Relaxed structures: Fm-3m ZrN(100) on I-42m V3S(100)

4 cells of ZrN(100) on 1 of V3S(100), with [001] along [001]; the film is strained by +2.4% and −1.3% in the plane and +0.1% along its normal. The learned potential PET-MAD placed the film on the substrate, for up to three pairs of terminations. DFT then relaxed up to 6 Å on each side of the interface, with the rest of the substrate held and the rest of the film rigid, and the same atoms of each slab alone.

The interface (24 N, 12 S, 36 V and 24 Zr atoms), relaxed in r2SCAN+rVV10:
96
Lattice="4.5212 0 0 0 9.3823 0 0 0 40.32" pbc="T T F"
V 0 0.001 6.943
S 2.261 9.378 7.058
V 1.123 2.474 7.638
V 3.398 6.916 7.632
S 0.003 4.7 7.862
V 3.402 1.756 8.248
V 1.116 7.619 8.244
V 2.265 4.687 8.665
V 1.124 0.779 9.261
V 3.396 8.6 9.26
S 2.22 2.736 9.977
V 4.481 3.373 10.007
V 0.04 6.009 10.011
S 2.302 6.64 9.975
V 3.451 0.912 10.9
V 1.072 8.467 10.899
V 2.259 4.687 11.336
V 1.165 1.898 11.895
V 3.355 7.482 11.895
S 0 4.691 11.978
S 2.261 0 12.695
V 3.428 2.813 12.804
V 1.093 6.569 12.804
V 0 0 13.347
V 1.185 3.834 13.825
V 3.336 5.548 13.825
V 2.261 1.335 14.682
S 0 1.987 14.682
S 0 7.396 14.682
V 2.261 8.047 14.682
V 3.33 3.833 15.52
V 1.172 5.51 15.553
V 4.46 9.379 16.012
V 1.143 2.774 16.543
V 3.447 6.5 16.522
S 2.178 0.096 16.669
S 4.494 4.532 17.422
V 1.137 7.486 17.372
V 3.401 1.921 17.478
V 2.25 4.708 18.075
V 3.313 8.501 18.462
V 0.993 0.889 18.562
V 4.376 6.104 19.128
S 2.306 2.793 19.28
S 2.171 6.645 19.333
V 0.176 3.38 19.683
V 3.215 0.873 20.038
V 0.775 8.323 20.015
Zr 2.905 3.486 21.805
Zr 0.67 5.72 21.823
Zr 3 7.955 21.786
Zr 0.737 1.088 21.881
N 0.628 3.411 21.858
N 2.99 1.039 21.997
N 0.758 8.106 22.008
N 2.896 5.707 22.064
N 2.945 3.4 24.132
N 0.676 5.726 24.135
N 2.968 8.067 24.146
N 0.698 1.046 24.185
Zr 2.959 1.022 24.178
Zr 0.675 3.388 24.177
Zr 2.949 5.747 24.244
Zr 0.706 8.087 24.188
Zr 0.691 1.039 26.486
N 2.951 1.039 26.486
N 0.691 3.385 26.486
Zr 2.951 3.385 26.486
Zr 0.691 5.73 26.486
N 2.951 5.73 26.486
N 0.691 8.076 26.486
Zr 2.951 8.076 26.486
N 0.691 1.039 28.778
Zr 2.951 1.039 28.778
Zr 0.691 3.385 28.778
N 2.951 3.385 28.778
N 0.691 5.73 28.778
Zr 2.951 5.73 28.778
Zr 0.691 8.076 28.778
N 2.951 8.076 28.778
Zr 0.689 1.039 31.051
N 2.951 1.038 31.083
N 0.691 3.383 31.083
Zr 2.95 3.384 31.051
Zr 0.689 5.73 31.051
N 2.951 5.729 31.083
N 0.691 8.074 31.083
Zr 2.95 8.075 31.051
Zr 2.951 1.038 33.231
Zr 0.691 3.384 33.231
Zr 2.951 5.729 33.231
Zr 0.691 8.075 33.231
N 0.692 1.038 33.429
N 2.952 3.384 33.429
N 0.692 5.729 33.429
N 2.952 8.075 33.429

The strained slab of Fm-3m ZrN(100) alone (24 N and 24 Zr atoms), relaxed in r2SCAN+rVV10:
48
Lattice="4.5212 0 0 0 9.3823 0 0 0 25.6" pbc="T T F"
N 2.912 1.049 7.054
N 0.651 3.395 7.054
N 2.912 5.741 7.054
N 0.651 8.086 7.054
Zr 0.651 1.05 7.214
Zr 2.912 3.395 7.214
Zr 0.651 5.741 7.214
Zr 2.912 8.086 7.214
N 0.651 1.05 9.351
Zr 2.912 1.05 9.418
Zr 0.651 3.395 9.418
N 2.912 3.395 9.351
N 0.651 5.741 9.351
Zr 2.912 5.741 9.418
Zr 0.651 8.087 9.418
N 2.912 8.086 9.351
Zr 0.651 1.05 11.655
N 2.912 1.05 11.655
N 0.651 3.395 11.655
Zr 2.912 3.395 11.655
Zr 0.651 5.741 11.655
N 2.912 5.741 11.655
N 0.651 8.086 11.655
Zr 2.912 8.086 11.655
N 0.651 1.05 13.946
Zr 2.912 1.05 13.946
Zr 0.651 3.395 13.946
N 2.912 3.395 13.946
N 0.651 5.741 13.946
Zr 2.912 5.741 13.946
Zr 0.651 8.086 13.946
N 2.912 8.086 13.946
Zr 0.65 1.049 16.22
Zr 2.911 3.394 16.22
Zr 0.65 5.74 16.22
Zr 2.911 8.086 16.22
N 2.912 1.048 16.252
N 0.652 3.393 16.252
N 2.912 5.739 16.252
N 0.652 8.085 16.252
Zr 2.912 1.049 18.399
Zr 0.651 3.394 18.399
Zr 2.912 5.74 18.399
Zr 0.651 8.085 18.399
N 0.652 1.049 18.598
N 2.913 3.394 18.598
N 0.652 5.74 18.598
N 2.913 8.085 18.598

The interface (24 N, 12 S, 36 V and 24 Zr atoms), relaxed in r2SCAN+rVV10:
96
Lattice="4.5212 0 0 0 9.3823 0 0 0 40.32" pbc="T T F"
S 0.004 4.671 6.758
V 1.082 8.015 7.048
V 3.448 1.382 7.058
V 2.266 4.675 7.548
V 1.091 0.825 7.972
V 3.438 8.558 7.963
S 2.278 2.684 8.702
V 4.52 3.302 8.727
V 0.012 6.075 8.705
S 2.256 6.689 8.671
V 3.458 0.866 9.668
V 1.072 8.505 9.66
V 2.258 4.693 10.049
V 1.189 1.91 10.639
V 3.337 7.456 10.625
S 4.521 4.703 10.68
V 3.434 2.835 11.543
S 2.263 9.373 11.468
V 1.09 6.555 11.552
V 0 0 12.07
V 1.185 3.834 12.548
V 3.336 5.548 12.548
V 2.261 1.335 13.405
S 0 1.987 13.405
S 0 7.396 13.405
V 2.261 8.047 13.405
V 3.336 3.834 14.262
V 1.185 5.548 14.262
V 0 0 14.741
V 1.079 2.828 15.277
V 3.44 6.561 15.275
S 2.26 9.378 15.375
S 4.52 4.698 16.142
V 3.311 1.919 16.226
V 1.209 7.458 16.236
V 2.259 4.691 16.758
V 1.059 0.848 17.187
V 3.455 8.532 17.193
V 4.493 3.284 18.072
V 0.02 6.104 18.076
S 2.194 2.622 18.203
S 2.316 6.762 18.23
V 3.464 0.872 18.944
V 1.05 8.525 18.947
V 2.248 4.679 19.216
S 4.51 4.695 19.899
V 1.193 1.283 20.039
V 3.324 8.123 20.042
Zr 3.397 1.277 21.966
Zr 1.127 3.6 22.023
Zr 3.394 5.807 22.026
Zr 1.121 8.131 21.968
N 1.135 1.211 22.055
N 3.383 8.197 22.057
N 3.378 3.485 22.264
N 1.141 5.92 22.261
Zr 1.129 1.175 24.306
N 3.393 1.183 24.312
N 1.131 3.532 24.323
N 3.388 5.875 24.322
N 1.125 8.224 24.312
Zr 3.389 8.232 24.307
Zr 3.385 3.518 24.412
Zr 1.134 5.888 24.411
N 1.129 1.185 26.663
Zr 3.39 1.185 26.663
Zr 1.129 3.53 26.663
N 3.39 3.53 26.663
N 1.129 5.876 26.663
Zr 3.39 5.876 26.663
Zr 1.129 8.222 26.663
N 3.39 8.222 26.663
Zr 1.129 1.185 28.955
N 3.39 1.185 28.955
N 1.129 3.53 28.955
Zr 3.39 3.53 28.955
Zr 1.129 5.876 28.955
N 3.39 5.876 28.955
N 1.129 8.222 28.955
Zr 3.39 8.222 28.955
Zr 3.388 1.184 31.228
Zr 1.128 3.53 31.228
Zr 3.388 5.875 31.228
Zr 1.128 8.221 31.228
N 1.129 1.183 31.261
N 3.39 3.529 31.261
N 1.129 5.874 31.261
N 3.39 8.22 31.261
Zr 1.129 1.184 33.408
Zr 3.389 3.529 33.408
Zr 1.129 5.875 33.408
Zr 3.389 8.221 33.408
N 3.39 1.184 33.607
N 1.13 3.529 33.607
N 3.39 5.875 33.607
N 1.13 8.221 33.607

The interface (24 N, 12 S, 36 V and 24 Zr atoms), relaxed in r2SCAN+rVV10:
96
Lattice="4.5212 0 0 0 9.3823 0 0 0 40.32" pbc="T T F"
V 1.182 3.915 6.933
V 3.349 5.465 6.93
S 4.501 1.897 7.389
S 0.04 7.477 7.399
V 2.226 1.499 7.808
V 2.316 7.888 7.813
V 3.383 3.826 8.431
V 1.152 5.55 8.433
V 4.519 0 8.855
S 2.258 0.006 9.55
V 1.099 2.731 9.46
V 3.43 6.644 9.451
S 0.007 4.694 10.297
V 3.366 1.847 10.439
V 1.157 7.535 10.43
V 2.266 4.689 10.903
V 1.07 0.84 11.415
V 3.448 8.542 11.41
S 2.261 2.704 12.252
V 0 3.356 12.252
V 0 6.027 12.252
S 2.261 6.678 12.252
V 3.446 0.857 13.109
V 1.075 8.526 13.109
V 2.261 4.691 13.588
V 1.167 1.878 14.13
V 3.354 7.504 14.13
S 0 4.691 14.239
S 2.296 0.069 14.972
V 1.082 6.566 14.985
V 3.469 2.76 15.117
V 0.029 0.049 15.678
V 1.196 3.808 16.042
V 3.324 5.57 16.002
S 4.481 7.43 16.846
V 2.232 8.082 16.838
S 0.049 1.935 17.109
V 2.342 1.301 17.161
V 1.158 5.588 17.629
V 3.386 3.893 17.677
V 4.442 0.024 18.613
V 1.4 2.968 18.732
V 3.198 6.668 18.686
S 2.172 8.823 19.059
S 0.02 4.793 19.459
V 4.01 2.373 19.855
V 0.625 7.139 19.948
V 2.297 4.838 20.097
Zr 0.039 0.103 21.793
Zr 2.191 2.339 21.916
N 4.448 2.423 21.909
N 0.162 7.144 21.932
Zr 2.424 7.234 21.942
N 2.303 0.098 22.049
Zr 0.044 4.77 21.971
N 2.307 4.78 22.057
N 0.045 0.096 24.167
Zr 0.018 2.413 24.203
N 2.282 2.43 24.194
N 0.045 4.785 24.23
Zr 2.307 4.778 24.244
N 2.331 7.142 24.207
Zr 0.071 7.16 24.202
Zr 2.307 0.102 24.279
Zr 0.044 0.096 26.517
N 2.305 0.096 26.517
N 0.044 2.441 26.517
Zr 2.305 2.441 26.517
Zr 0.044 4.787 26.517
N 2.305 4.787 26.517
N 0.044 7.132 26.517
Zr 2.305 7.132 26.517
N 0.044 0.096 28.809
Zr 2.305 0.096 28.809
Zr 0.044 2.441 28.809
N 2.305 2.441 28.809
N 0.044 4.787 28.809
Zr 2.305 4.787 28.809
Zr 0.044 7.132 28.809
N 2.305 7.132 28.809
Zr 0.043 0.095 31.082
N 2.305 0.094 31.114
N 0.044 2.439 31.114
Zr 2.304 2.44 31.082
Zr 0.043 4.786 31.082
N 2.305 4.785 31.114
N 0.044 7.13 31.114
Zr 2.304 7.131 31.082
Zr 2.305 0.095 33.262
Zr 0.044 2.44 33.262
Zr 2.305 4.786 33.262
Zr 0.044 7.131 33.262
N 0.045 0.095 33.46
N 2.306 2.44 33.46
N 0.045 4.786 33.46
N 2.306 7.131 33.46
